Relaxed structures from a DFT study of Sb on Ta's site in TaC (Fm-3m)

They can include metastable forms and reference structures, such as a clean host or a free molecule. Learned potentials proposed many of the starting structures, and made any amorphous part.

A periodic cell (C64SbTa63), relaxed in PBEsol:
128
Lattice="0 8.8778 8.8778 8.8778 0 8.8778 8.8778 8.8778 0" pbc="T T T"
C 2.218 2.221 2.22
Ta 4.432 2.218 2.216
C 4.437 4.44 2.22
Ta 6.659 4.445 2.217
C 6.655 6.659 2.22
C 8.875 8.879 2.227
Ta 8.877 6.629 2.25
Ta 11.126 8.879 2.251
Ta 4.437 0.001 4.439
Ta 2.214 2.218 4.433
C 4.437 2.222 4.438
Ta 6.659 2.219 4.444
C 2.219 4.441 4.439
Ta 4.437 4.44 4.439
C 6.655 4.44 4.438
Ta 8.876 4.44 4.438
C 4.437 6.659 4.439
Ta 6.658 6.662 4.433
Ta 11.093 6.663 4.433
C 8.876 6.663 4.451
C 6.66 8.879 4.451
Ta 8.876 8.879 4.458
C 11.092 8.879 4.451
C 8.876 11.095 4.451
Ta 6.625 0.001 6.627
Ta 8.877 2.252 6.627
Ta 4.442 2.218 6.661
C 6.656 2.222 6.657
Ta 2.214 4.445 6.661
C 4.437 4.44 6.657
Ta 6.659 4.435 6.66
Ta 11.092 4.435 6.661
C 8.876 4.453 6.661
C 2.218 6.659 6.657
Ta 4.431 6.662 6.661
C 6.651 6.654 6.652
Ta 8.875 6.663 6.66
C 11.1 6.655 6.653
Ta 13.32 6.662 6.661
C 4.449 8.879 6.661
Ta 6.659 8.879 6.661
C 8.876 8.879 6.665
Ta 11.093 8.88 6.659
C 13.301 8.879 6.662
C 6.651 11.104 6.652
Ta 8.876 11.096 6.66
C 11.1 11.104 6.653
C 8.876 13.305 6.661
Sb 8.877 0.001 8.878
C 8.876 2.228 8.877
Ta 6.625 2.251 8.878
Ta 11.126 2.253 8.877
Ta 4.437 4.44 8.877
Ta 13.314 4.441 8.877
C 6.66 4.453 8.877
Ta 8.876 4.459 8.877
C 11.091 4.453 8.877
Ta 2.248 6.628 8.878
Ta 15.503 6.63 8.877
C 4.449 6.663 8.877
Ta 6.658 6.663 8.877
C 8.876 6.667 8.878
Ta 11.093 6.661 8.877
C 13.302 6.664 8.877
C 2.226 8.879 8.877
Ta 4.457 8.879 8.877
C 6.663 8.879 8.878
Ta 8.874 8.88 8.876
C 11.087 8.879 8.878
Ta 13.296 8.88 8.877
C 15.528 8.879 8.877
C 4.449 11.095 8.877
Ta 6.658 11.096 8.877
C 8.876 11.091 8.878
Ta 11.094 11.098 8.877
C 13.302 11.095 8.877
C 6.66 13.305 8.877
Ta 8.876 13.299 8.877
C 11.092 13.306 8.877
C 8.876 15.53 8.877
Ta 8.875 2.252 11.127
Ta 6.659 4.435 11.095
Ta 11.093 4.436 11.094
C 8.876 4.453 11.093
Ta 4.431 6.663 11.094
C 6.651 6.655 11.102
Ta 8.876 6.662 11.095
C 11.1 6.655 11.102
Ta 13.319 6.663 11.094
C 4.449 8.879 11.093
Ta 6.659 8.88 11.094
C 8.876 8.879 11.089
Ta 11.094 8.879 11.096
C 13.302 8.879 11.093
Ta 15.502 8.88 11.127
C 6.651 11.104 11.102
Ta 8.875 11.097 11.095
C 11.1 11.104 11.102
Ta 13.32 11.096 11.094
C 15.533 11.1 11.098
C 8.876 13.306 11.093
Ta 11.093 13.324 11.093
C 13.315 13.318 11.098
C 11.096 15.537 11.098
Ta 8.875 4.44 13.316
Ta 6.658 6.662 13.322
C 8.876 6.664 13.303
Ta 11.093 6.663 13.321
C 6.66 8.879 13.303
Ta 8.876 8.879 13.297
C 11.091 8.879 13.304
Ta 13.314 8.879 13.315
C 8.876 11.095 13.303
Ta 11.092 11.096 13.322
C 13.314 11.1 13.316
Ta 15.537 11.097 13.311
C 11.096 13.318 13.316
Ta 13.315 13.318 13.316
C 15.533 13.318 13.316
C 13.314 15.536 13.316
Ta 8.875 6.629 15.504
C 8.876 8.879 15.528
Ta 11.126 8.88 15.504
C 11.096 11.099 15.535
Ta 13.308 11.096 15.538
C 13.314 13.318 15.534
Ta 15.537 13.324 15.538
C 15.533 15.537 15.535
